Relaxed structures: amorphous SiO2/HfO2 with an oxide layer of 50% Gd and 50% Sn

Each slab has the added oxide between SiO2 below and HfO2 above. Learned potentials melted, quenched and relaxed it. DFT then relaxed only its middle, for up to 12 steps.

A slab (Gd4Hf24O110Si24Sn4), relaxed in r2SCAN:
166
Lattice="10.5 0 0 0 10.5 0 0 0 29" pbc="T T F"
O 6.674 5.241 5.053
O 9.338 4.465 5.194
O 5.724 2.921 5.297
O 8.583 6.984 5.282
O 5.652 0.36 5.426
O 3.814 4.537 5.508
O 0.122 8.522 5.525
O 7.84 9.416 5.521
O 0.932 2.723 5.569
Si 8.158 5.497 5.683
O 5.369 8.294 5.673
O 1.144 0.239 5.768
Si 5.435 4.437 5.752
O 3.397 1.702 5.86
O 3.029 6.829 5.889
Si 9.041 8.372 5.939
Si 5.002 1.686 6.043
Si 0.051 3.935 6.147
Si 6.322 9.556 6.087
Si 1.845 1.586 6.27
O 1.177 5.092 6.37
O 2.973 9.179 6.414
Si 1.333 9.261 6.371
Si 2.759 5.348 6.471
Si 4.019 7.942 6.505
O 5.596 4.886 7.314
O 8.157 5.403 7.31
O 9.838 3.473 7.542
O 5.412 1.902 7.588
O 8.956 8.503 7.561
O 6.14 9.698 7.705
O 1.737 1.59 7.89
O 4.577 7.365 7.941
O 0.969 8.95 7.928
O 3.217 5.222 8.053
Si 8.679 4.283 8.36
Si 4.744 5.787 8.367
O 9.903 0.354 8.623
Si 9.995 9.21 8.573
O 7.448 3.324 8.819
Si 6.242 2.272 8.923
Si 0.788 1.169 9.146
Si 6.1 9.879 9.308
O 6.718 0.867 9.607
O 9.05 4.981 9.729
O 5.141 3.049 9.779
O 4.536 9.933 9.82
O 5.149 5.777 9.922
O 1.883 0.294 10.017
O 6.997 8.684 9.992
O 0.295 2.42 10.079
O 9.653 8.696 10.06
O 2.582 3.591 10.253
Si 3.339 0.106 10.726
Si 3.987 3.051 10.871
Si 8.312 8.289 10.907
Si 1.159 3.447 11.019
O 0.408 4.851 11.342
Si 9.323 5.277 11.286
O 3.852 1.517 11.366
Si 4.476 5.758 11.414
O 2.956 6.432 11.436
O 8.74 6.792 11.432
O 4.423 4.215 11.931
O 3.087 9.636 11.988
O 7.96 9.051 12.284
O 1.556 2.751 12.42
O 8.65 4.44 12.503
O 5.204 6.83 12.453
Sn 3.506 7.897 12.65
O 10.257 10.349 13.438
Si 1.792 2.613 13.993
Sn 8.83 9.15 14.004
O 6.068 4.347 14.208
Sn 7.943 4.476 14.333
O 2.167 1.026 14.358
O 2.75 8.263 14.408
O 3.197 3.141 14.622
O 0.491 3.239 14.727
Hf 1.036 9.924 14.912
O 10.281 8.201 15.053
O 7.288 9.025 15.188
O 8.312 6.048 15.528
O 4.824 10.152 15.491
O 8.408 3.01 15.632
Gd 4.56 4.529 15.661
O 5.113 6.691 15.878
Hf 3.591 1.326 15.97
O 0.023 0.585 16.084
Hf 3.741 8.126 16.23
Si 6.274 9.809 16.198
O 5.193 2.461 16.294
Hf 10.303 2.512 16.475
O 2.5 9.883 16.452
Gd 10.3 6.541 16.581
O 2.277 6.63 16.609
O 6.924 0.569 16.889
O 1.93 2.441 16.87
Hf 6.858 6.688 17.033
Hf 7.06 2.524 17.191
O 5.784 8.623 17.233
O 6.555 4.667 17.328
O 10.077 4.414 17.601
O 8.625 7.545 17.761
O 8.958 1.847 17.936
O 3.701 4.569 18.026
O 3.794 1.153 18.129
O 3.46 8.1 18.298
Hf 2.487 6.2 18.606
Gd 2.151 10.066 18.622
Sn 2.535 2.917 18.711
O 0.594 6.917 18.825
O 0.069 9.681 18.768
O 6.166 6.717 18.987
O 6.309 2.504 19.096
O 1.137 1.556 19.307
O 1.527 4.512 19.455
Gd 5.431 4.625 19.538
Hf 9.483 8.141 19.485
Hf 9.739 1.022 19.588
Hf 10.037 4.667 19.636
O 6.126 9.864 19.633
Hf 5.116 1.011 19.75
Hf 5.032 8.245 19.674
O 3.841 2.803 20.211
O 9.156 2.969 20.211
O 8.922 6.256 20.204
O 3.758 6.413 20.177
O 3.66 9.899 20.236
O 8.717 9.874 20.268
O 4.939 1.114 21.825
O 10.19 1.122 21.829
O 4.933 4.617 21.82
O 10.184 4.631 21.826
O 4.94 8.112 21.828
O 10.192 8.136 21.837
O 2.409 1.12 22.021
O 7.659 1.121 22.025
O 2.403 4.62 22.012
O 7.656 4.626 22.019
O 2.41 8.123 22.024
O 7.662 8.125 22.032
Hf 3.52 2.871 22.302
Hf 8.769 2.875 22.306
Hf 3.523 6.369 22.303
Hf 8.774 6.375 22.316
Hf 3.525 9.871 22.308
Hf 8.778 9.875 22.32
Hf 0.936 1.124 23.414
Hf 6.185 1.118 23.413
Hf 0.935 4.624 23.409
Hf 6.181 4.619 23.408
Hf 0.941 8.125 23.419
Hf 6.187 8.118 23.416
O 2.079 2.874 23.831
O 4.884 2.87 23.778
O 7.326 2.872 23.831
O 10.135 2.883 23.78
O 2.085 6.37 23.83
O 4.888 6.363 23.781
O 7.331 6.368 23.84
O 10.143 6.379 23.789
O 2.085 9.875 23.837
O 4.89 9.867 23.786
O 7.331 9.872 23.842
O 10.141 9.883 23.8

A slab (Gd4Hf24O110Si24Sn4), relaxed in r2SCAN:
166
Lattice="10.5 0 0 0 10.5 0 0 0 29" pbc="T T F"
O 9.456 5.36 5.137
O 4.896 7.964 5.133
O 6.75 5.894 5.158
O 4.37 0.25 5.433
O 0.571 7.324 5.433
O 1.628 4.806 5.519
O 2.514 9.02 5.534
O 4.18 5.397 5.591
Si 5.356 6.507 5.752
O 6.089 2.103 5.9
O 3.513 2.834 5.878
Si 0.357 5.767 5.872
Si 4.083 9.208 5.857
O 0.042 10.028 5.887
Si 8.049 5.33 5.963
Si 1.043 8.726 6.093
Si 3.06 4.377 6.192
Si 4.574 1.642 6.251
O 7.927 3.803 6.472
O 8.487 1.21 6.669
Si 7.349 2.369 6.88
Si 9.803 0.37 7.091
O 8.207 6.273 7.284
O 5.62 6.753 7.334
O 4.476 9.098 7.438
O 0.142 5.611 7.493
O 1.114 8.47 7.686
O 0.369 1.413 7.796
O 2.906 4.525 7.815
O 4.504 1.344 7.856
O 9.441 9.755 8.22
Si 4.758 7.742 8.272
O 6.78 2.412 8.416
Si 9.351 6.058 8.398
O 3.315 7.041 8.438
Si 0.017 8.71 8.844
Si 3.265 5.528 9.045
Si 5.535 1.623 9.075
O 9.658 7.389 9.177
Si 0.426 1.642 9.443
O 4.768 5.046 9.492
O 8.914 4.974 9.505
O 0.282 3.246 9.623
O 5.579 8.125 9.611
O 5.965 0.242 9.752
O 1.825 1.183 10.192
O 5.056 2.563 10.326
O 0.513 9.148 10.273
O 9.7 1.054 10.373
Si 9.873 4.199 10.525
O 2.455 5.641 10.457
Si 6.241 9.331 10.471
Si 5.141 4.139 10.771
O 7.763 9.128 10.86
O 6.582 4.633 11.292
O 8.709 3.298 11.52
Sn 9.551 9.793 11.498
O 0.134 4.982 11.652
Si 1.752 1.067 11.833
O 5.277 9.429 11.86
O 4.062 4.341 11.964
Si 3.119 5.688 11.989
O 4.138 6.983 12.066
O 0.674 2.269 12.247
O 0.99 10.265 12.432
Si 9.569 2.151 12.499
Si 7.596 4.316 12.502
O 3.165 1.222 12.577
O 8.77 0.788 12.816
Sn 5.13 1.079 12.845
Si 4.925 8.13 12.897
O 8.518 5.55 13.006
O 9.565 8.394 12.978
O 2.114 5.696 13.252
O 6.357 7.79 13.533
O 6.825 3.548 13.688
Hf 0.275 4.72 13.661
O 9.449 3.08 13.852
O 3.829 8.758 13.932
Sn 8.251 7.317 14.046
Gd 0.869 9.151 14.392
O 1.518 3.456 14.603
O 5.291 0.264 14.716
O 4.614 5.11 14.993
O 0.095 0.522 15.086
O 0.069 5.882 15.233
Si 4.074 9.774 15.237
O 2.684 0.104 15.386
Gd 8.64 1.536 15.403
O 7.418 6.211 15.464
Sn 6.336 4.497 15.578
O 9.327 8.288 15.579
Gd 2.651 5.109 15.695
Hf 1.475 1.824 15.835
O 1.813 7.829 15.946
O 6.832 2.717 16.268
O 10.24 2.634 16.546
O 4.417 8.804 16.504
O 2.948 3.055 16.672
Hf 10.384 7.177 16.897
Gd 6.462 7.352 17.304
O 8.368 1.027 17.594
O 6.294 5.154 17.579
O 1.549 6.075 17.699
Hf 2.852 7.866 17.685
O 4.29 6.427 17.768
O 4.912 0.904 17.941
O 1.512 1.19 17.925
O 8.747 6.519 17.878
Hf 6.681 2.012 18.244
O 0.846 8.662 18.242
Hf 3.439 2.299 18.44
Hf 9.828 2.198 18.455
O 5.202 3.278 18.891
O 8.102 3.31 18.933
O 6.2 8.76 18.889
O 10.458 3.986 19.087
O 3.218 9.2 19.134
O 2.927 3.968 19.376
Hf 4.836 5.192 19.355
Hf 8.532 5.242 19.429
Hf 1.433 10.271 19.427
Hf 5.066 10.111 19.527
Hf 1.41 5.267 19.562
O 3.092 1.031 20.024
O 6.531 1.005 20.005
O 10.345 0.964 19.963
O 6.662 6.003 19.963
O 3.148 6.392 20.022
O 10.174 6.295 20.077
O 1.407 5.029 21.63
O 4.914 5.029 21.632
O 8.408 5.026 21.634
O 1.407 10.278 21.63
O 4.917 10.278 21.631
O 8.408 10.277 21.634
O 1.406 2.302 21.823
O 4.909 2.303 21.825
O 8.406 2.301 21.831
O 1.409 7.553 21.822
O 4.911 7.553 21.826
O 8.409 7.552 21.828
Hf 3.159 1.189 22.114
Hf 6.658 1.186 22.119
Hf 10.156 1.187 22.117
Hf 3.159 6.439 22.114
Hf 6.66 6.436 22.118
Hf 10.158 6.438 22.116
Hf 1.408 3.773 23.212
Hf 4.909 3.773 23.214
Hf 8.407 3.772 23.217
Hf 1.41 9.023 23.213
Hf 4.912 9.023 23.215
Hf 8.411 9.022 23.217
O 3.156 2.625 23.638
O 6.655 2.622 23.645
O 10.159 2.624 23.642
O 3.157 5.065 23.584
O 6.658 5.063 23.591
O 10.157 5.065 23.588
O 3.159 7.875 23.639
O 6.66 7.872 23.644
O 10.162 7.874 23.64
O 3.16 10.315 23.583
O 6.659 10.313 23.593
O 10.159 10.315 23.589

A slab (Gd4Hf24O110Si24Sn4), relaxed in r2SCAN:
166
Lattice="10.5 0 0 0 10.5 0 0 0 29" pbc="T T F"
O 3.771 7.743 5.154
O 9.585 5.311 5.257
O 9.933 0.17 5.432
O 9.465 2.635 5.38
O 1.26 6.575 5.431
O 5.697 9.625 5.434
O 1.648 9.165 5.531
O 7.476 1.032 5.795
Si 2.315 7.725 5.85
O 9.752 8.157 5.81
O 6.062 6.858 5.925
Si 5.131 8.196 5.941
Si 10.224 6.617 5.995
Si 9.016 1.282 6.148
O 4.958 1.707 6.131
Si 0.182 9.459 6.148
Si 9.757 3.975 6.185
Si 6.038 0.501 6.257
O 5.662 4.224 6.499
O 0.708 3.971 6.902
Si 4.71 3.021 7.069
O 3.136 3.356 7.097
Si 5.891 5.716 7.099
O 8.655 4.036 7.374
O 2.402 7.455 7.46
O 4.741 8.423 7.511
O 9.818 6.382 7.567
O 0.458 9.829 7.723
O 6.136 0.165 7.817
O 9.345 1.273 7.769
Si 1.774 3.389 7.968
O 4.539 5.926 7.99
O 7.151 5.95 8.088
Si 8.667 5.42 8.208
Si 3.788 7.325 8.267
O 1.317 1.88 8.398
Si 0.189 0.711 8.557
O 5.104 2.772 8.613
Si 6.1 1.474 9.033
O 1.764 4.307 9.283
O 7.411 2.384 9.548
O 8.718 4.826 9.752
O 3.55 7.692 9.785
O 0.132 0.255 10.087
Si 7.564 3.814 10.344
O 5.586 0.763 10.377
O 6.133 4.585 10.359
Si 2.036 4.205 10.866
O 3.562 4.665 11.064
O 7.236 9.309 11.196
Si 3.975 7.816 11.34
Si 5.043 5.112 11.415
O 1.804 2.723 11.455
O 5.141 6.702 11.586
Si 5.897 10.189 11.551
O 1.022 5.178 11.688
O 4.595 9.261 11.672
Si 0.132 10.446 11.658
O 7.851 3.615 11.962
O 2.702 7.594 12.247
O 10.201 8.948 12.199
O 9.377 0.796 12.27
O 1.536 0.131 12.464
Sn 8.302 9.473 12.847
O 5.413 4.434 12.874
O 6.396 0.248 13.038
O 4.088 1.275 12.952
Sn 2.296 1.919 13.181
Si 6.954 4.078 13.269
Si 0.888 5.151 13.292
Gd 1.677 8.575 13.74
O 10.092 4.332 13.915
O 0.466 6.637 13.873
O 2.175 4.486 14.021
O 8.133 7.876 14.027
Gd 9.135 1.962 14.135
O 7.561 5.264 14.11
O 6.956 2.751 14.208
Sn 5.348 1.562 14.426
O 0.935 1.943 14.56
Hf 9.146 6.228 14.704
O 8.537 10.342 14.704
O 3.361 6.947 15
O 4.062 2.972 15.119
Hf 3.793 4.974 15.383
O 2.659 9.693 15.492
O 5.915 8.382 15.747
Hf 7.735 8.956 15.938
O 5.867 0.723 16.104
Gd 0.666 3.588 16.077
O 9.248 7.634 16.246
Sn 4.024 8.439 16.157
O 9.428 2.013 16.288
O 9.685 5.187 16.419
O 5.376 5.332 16.546
O 2.398 4.924 16.791
O 7.847 10.097 17.66
O 4.252 9.868 17.763
O 0.414 10.186 17.84
Gd 2.387 0.759 17.925
Hf 9.355 6.473 17.926
O 7.465 7.538 17.913
Hf 9.425 1.078 17.994
O 0.711 2.393 18.028
O 4.066 7.233 17.951
Hf 5.835 0.852 18.073
O 0.731 7.271 18.131
O 7.516 2.048 18.196
Hf 5.997 6.106 18.213
O 4.227 2.197 18.365
O 7.931 5.126 18.581
Hf 2.208 5.823 18.606
O 0.61 4.665 19.172
O 3.304 4.444 19.409
O 5.718 4.436 19.382
Hf 0.552 8.88 19.441
Hf 7.536 3.449 19.527
Hf 4.131 8.674 19.493
Hf 7.685 8.889 19.501
Si 0.7 3.068 19.633
Si 4.463 3.318 19.642
O 2.385 9.788 19.57
O 5.936 9.935 19.585
O 9.567 2.458 19.832
O 9.325 10.037 19.767
O 5.822 7.344 19.936
O 9.318 7.446 19.857
O 2.038 2.132 19.993
O 5.824 2.202 20.046
O 2.505 7.287 20.009
O 0.63 3.295 21.571
O 4.136 3.294 21.565
O 7.634 3.296 21.568
O 0.635 8.546 21.581
O 4.137 8.547 21.581
O 7.639 8.549 21.582
O 0.635 0.768 21.768
O 4.135 0.767 21.767
O 7.635 0.768 21.775
O 0.637 6.02 21.769
O 4.136 6.021 21.764
O 7.636 6.023 21.77
Hf 2.385 1.885 22.051
Hf 5.885 1.883 22.053
Hf 9.384 1.886 22.057
Hf 2.387 7.137 22.062
Hf 5.886 7.138 22.061
Hf 9.386 7.139 22.063
Hf 4.135 4.548 23.149
Hf 0.635 4.549 23.155
Hf 7.633 4.547 23.153
Hf 0.635 9.802 23.164
Hf 4.135 9.802 23.165
Hf 7.635 9.8 23.168
O 2.386 3.256 23.52
O 5.884 3.254 23.522
O 9.382 3.255 23.528
O 2.385 8.508 23.535
O 5.887 8.506 23.537
O 9.388 8.508 23.538
O 5.882 0.449 23.589
O 2.385 0.452 23.585
O 9.386 0.451 23.589
O 2.387 5.696 23.583
O 5.883 5.695 23.582
O 9.385 5.696 23.583

A slab (Gd4Hf24O110Si24Sn4), relaxed in r2SCAN:
166
Lattice="10.5 0 0 0 10.5 0 0 0 29" pbc="T T F"
O 0.125 0.099 5.159
O 0.422 7.996 5.216
O 2.744 9.601 5.366
O 8.546 9.056 5.463
O 8.246 1.367 5.583
Si 1.164 9.407 5.625
O 8.871 6.288 5.726
O 7.656 3.997 5.768
Si 9.131 0.048 5.865
Si 9.46 7.758 5.946
O 4.395 0.877 6.316
O 6.388 6.367 6.303
O 4.925 8.612 6.38
Si 7.702 5.45 6.502
Si 7.792 2.586 6.573
Si 3.871 9.848 6.551
O 3.899 6.18 7.023
O 3.931 3.467 7.127
Si 5.206 7.167 7.064
O 6.352 2.299 7.226
O 1.158 9.436 7.236
Si 4.771 2.083 7.359
O 9.299 10.493 7.495
O 9.624 7.905 7.582
O 8.867 2.793 7.784
Si 3.706 4.853 7.959
Si 10.282 9.322 8.043
O 7.91 5.144 8.107
O 3.472 9.816 8.138
O 5.641 7.363 8.629
O 2.251 5.004 8.658
O 4.45 1.598 8.872
Si 8.786 3.986 8.895
O 4.95 4.83 8.985
O 10.224 4.613 9.115
Si 4.216 0.093 9.416
O 0.079 9.334 9.632
Si 5.426 6.197 9.706
Si 1.163 4.68 9.781
O 5.527 9.78 9.916
O 7.993 3.658 10.297
O 1.384 3.248 10.509
O 4.097 6.64 10.54
O 6.67 5.869 10.649
O 3.531 0.424 10.847
O 1.183 5.815 10.922
Si 0.184 9.357 11.248
Si 6.96 4.418 11.324
O 7.35 8.386 11.364
Si 6.063 9.309 11.384
O 5.46 3.711 11.498
O 1.693 9.577 11.778
O 10.45 7.841 11.954
O 9.666 10.315 11.976
Si 1.554 3.046 12.098
Si 4.08 7.074 12.078
Si 2.705 0.232 12.204
Si 1.102 6.725 12.233
O 4.88 8.454 12.235
O 6.419 0.014 12.417
O 1.865 1.553 12.505
O 2.85 3.989 12.478
O 2.577 7.297 12.609
Si 4.455 4.195 12.692
O 7.517 4.595 12.819
O 0.153 3.31 12.896
O 4.701 5.818 12.944
Gd 8.366 9.088 13.13
O 3.553 0.088 13.61
O 0.779 5.867 13.576
O 4.869 3.309 13.982
Gd 5.808 0.942 14.262
O 8.435 7.045 14.341
Si 10.297 3.105 14.476
Sn 7.64 5.232 14.69
O 7.702 0.056 14.835
Si 1.509 5.35 14.929
O 8.912 3.743 14.957
O 10.36 1.616 15.125
O 1.102 3.804 15.203
O 3.107 5.465 15.191
O 9.983 9.097 15.227
Sn 3.192 0.093 15.678
O 5.858 5.414 15.728
O 4.945 9.61 15.662
O 3.183 2.066 15.912
Hf 4.424 3.711 15.944
Gd 4.176 7.432 15.912
Hf 9.258 0.239 15.99
O 5.989 2.378 16.101
O 0.762 6.235 16.072
Sn 9.509 7.378 16.079
O 2.176 8.975 16.13
O 8.268 5.919 16.667
O 0.123 0.324 17.611
O 8.387 8.4 17.55
O 8.024 0.639 17.676
Gd 1.412 2.38 17.671
O 2.839 4.219 17.662
O 5.689 7.519 17.672
O 2.786 0.373 17.822
O 5.331 4.02 17.81
O 3.001 7.197 17.778
O 0.189 4.21 17.858
O 0.279 7.632 17.913
O 5.504 0.482 17.98
Hf 6.678 5.593 17.96
Hf 6.555 2.254 18.099
O 7.834 3.865 18.057
Sn 1.418 9.307 18.11
Hf 1.346 5.801 18.187
Hf 6.601 9.33 18.154
Hf 9.336 4.059 19.349
Hf 4.048 0.544 19.407
Hf 9.27 0.603 19.395
O 10.331 2.269 19.414
Hf 3.948 4.022 19.391
Hf 4.127 7.433 19.427
Hf 9.271 7.673 19.407
O 5.169 5.737 19.536
O 5.115 2.314 19.58
O 10.366 5.897 19.631
O 7.833 6.012 19.616
O 5.125 9.19 19.588
O 2.617 2.304 19.718
O 10.376 9.373 19.69
O 2.584 5.73 19.845
O 2.606 9.162 19.764
O 7.771 9.296 19.817
O 7.797 2.096 19.855
O 3.696 0.523 21.457
O 8.948 0.524 21.469
O 3.696 4.03 21.462
O 8.947 4.027 21.47
O 3.695 7.523 21.459
O 8.948 7.521 21.469
O 1.166 4.027 21.649
O 1.169 0.523 21.655
O 6.42 0.524 21.659
O 6.421 4.025 21.659
O 1.165 7.52 21.655
O 6.42 7.525 21.662
Hf 2.285 2.276 21.937
Hf 7.538 2.274 21.95
Hf 2.286 5.774 21.942
Hf 2.283 9.272 21.939
Hf 7.538 5.776 21.953
Hf 7.536 9.274 21.951
Hf 4.946 0.523 23.044
Hf 10.203 0.522 23.05
Hf 4.95 4.024 23.047
Hf 4.945 7.524 23.048
Hf 10.204 4.023 23.051
Hf 10.201 7.521 23.053
O 3.653 2.275 23.411
O 8.907 2.274 23.424
O 3.651 5.783 23.42
O 8.905 5.78 23.43
O 3.652 9.275 23.412
O 8.909 9.276 23.422
O 0.85 2.276 23.466
O 6.094 2.274 23.471
O 0.85 5.769 23.473
O 6.093 5.772 23.475
O 0.851 9.271 23.472
O 6.094 9.275 23.475

A slab (Gd4Hf24O110Si24Sn4), relaxed in r2SCAN:
166
Lattice="10.5 0 0 0 10.5 0 0 0 29" pbc="T T F"
O 7.008 1.477 5.16
O 7.602 4.289 5.193
O 7.91 9.407 5.245
O 3.692 1.853 5.36
O 8.846 6.849 5.418
O 3.615 4.779 5.461
O 2.352 7.379 5.536
O 5.194 10.15 5.564
O 0.074 8.82 5.769
Si 6.789 10.482 5.804
Si 7.038 2.917 5.93
O 2.514 9.981 5.862
Si 9.007 8.393 5.971
Si 3.836 0.393 6.114
Si 3.943 3.288 6.115
Si 7.943 5.652 6.066
Si 2.973 6.073 6.283
Si 1.629 8.667 6.257
O 6.534 6.389 6.378
O 5.534 3.272 6.471
O 1.665 5.462 7.034
O 8.116 2.613 7.096
O 2.869 3.189 7.344
O 4.109 6.675 7.289
O 8.678 5.124 7.429
O 6.96 10.434 7.425
O 0.127 3.354 7.648
O 8.649 8.45 7.57
O 3.984 0.674 7.72
Si 5.672 6.67 7.709
Si 1.584 4.051 7.812
Si 9.042 3.619 7.944
O 1.655 8.47 7.883
Si 7.398 9.168 8.345
O 6.181 8.06 8.405
O 5.913 5.393 8.677
Si 3.677 0.749 9.318
O 1.584 4.238 9.435
Si 1.658 8.847 9.434
O 8.807 3.264 9.517
O 2.554 10.169 9.678
O 5.949 3.065 9.822
O 7.991 9.542 9.796
O 3.056 2.135 9.863
Si 5.54 4.608 10
O 0.143 9.04 9.963
O 3.96 4.627 10.136
O 5.066 0.626 10.195
O 2.424 7.646 10.179
Si 2.739 3.618 10.36
O 9.745 0.901 10.464
Si 9.388 9.811 10.616
Si 8.851 2.216 10.756
Si 5.849 1.863 10.91
O 7.409 1.577 11.226
O 6.258 5.286 11.274
Si 2.697 7.598 11.774
O 2.399 3.581 11.96
O 9.383 3.032 12.059
O 3.205 6.078 12.091
O 7.659 7.31 12.24
O 3.985 8.537 12.161
O 9.165 9.398 12.176
O 5.175 2.496 12.263
Si 6.764 6.029 12.582
O 1.378 7.899 12.594
Si 2.666 4.853 12.935
Si 8.417 8.399 13.222
O 7.46 4.934 13.588
O 5.601 6.617 13.573
Sn 8.347 3.118 13.7
O 5.045 0.223 13.841
O 1.456 5.176 13.9
Sn 4.352 2.146 14.023
O 4.005 4.45 13.962
Sn 4.289 8.796 14.078
O 9.327 7.434 14.201
O 7.383 9.14 14.226
O 7.875 1.407 14.411
Si 4.677 5.832 14.682
Gd 1.126 7.52 14.677
O 2.527 9.354 14.675
O 2.572 2.14 14.788
O 3.51 6.926 14.876
O 9.361 4.001 15.088
Sn 6.569 0.184 15.268
Gd 1 3.788 15.569
O 5.447 2.034 15.734
Gd 8.543 5.993 15.662
O 5.566 5.474 15.947
O 5.267 9.09 15.861
Gd 1.973 0.299 16.089
O 0.298 9.168 16.076
O 0.205 5.891 16.29
O 0.407 1.807 16.388
O 6.569 0.229 17.395
O 3.901 0.458 17.697
Hf 5.321 2.171 17.825
O 4.011 3.796 17.792
O 6.552 3.84 17.758
O 1.266 3.934 17.829
O 9.066 7.224 17.767
O 3.971 7.253 17.834
O 6.478 7.296 17.752
Hf 5.244 8.927 17.892
Hf 10.268 9.046 17.904
O 9.237 0.377 17.969
O 9.291 3.88 18.018
Hf 5.342 5.524 18.007
Hf 10.435 2.14 18.245
Hf 0.095 5.66 18.323
O 1.311 10.305 18.341
O 1.071 7.582 18.505
Hf 7.815 0.293 19.343
Hf 2.682 3.805 19.333
Hf 2.824 0.461 19.414
O 6.682 1.975 19.365
Hf 7.816 3.795 19.372
Hf 2.773 7.178 19.421
Hf 7.793 7.328 19.372
O 1.528 2.086 19.514
O 6.595 9.127 19.452
O 6.723 5.561 19.553
O 1.581 5.501 19.705
O 3.775 9.078 19.733
O 4.059 2.104 19.787
O 4.063 5.529 19.787
O 9.161 9.01 19.818
O 9.146 2.067 19.899
O 9.225 5.653 19.874
O 2.811 0.326 21.493
O 8.061 0.309 21.492
O 2.812 3.82 21.486
O 8.061 3.81 21.487
O 2.811 7.328 21.489
O 8.061 7.312 21.49
O 0.09 0.319 21.688
O 5.341 0.317 21.685
O 0.09 3.817 21.688
O 5.34 3.817 21.682
O 0.088 7.322 21.689
O 5.34 7.32 21.684
Hf 4.225 2.068 21.971
Hf 9.476 2.066 21.974
Hf 4.229 5.569 21.968
Hf 9.478 5.566 21.973
Hf 4.224 9.069 21.975
Hf 9.474 9.069 21.977
Hf 1.561 0.322 23.079
Hf 6.81 0.312 23.076
Hf 1.566 3.819 23.074
Hf 6.813 3.812 23.072
Hf 1.563 7.322 23.076
Hf 6.811 7.313 23.075
O 2.859 2.075 23.448
O 8.105 2.061 23.445
O 2.862 5.572 23.44
O 8.11 5.556 23.445
O 2.857 9.073 23.45
O 0.415 2.071 23.504
O 5.664 2.065 23.499
O 0.421 5.571 23.499
O 5.668 5.566 23.496
O 0.414 9.074 23.505
O 5.663 9.065 23.503
O 8.105 9.057 23.451
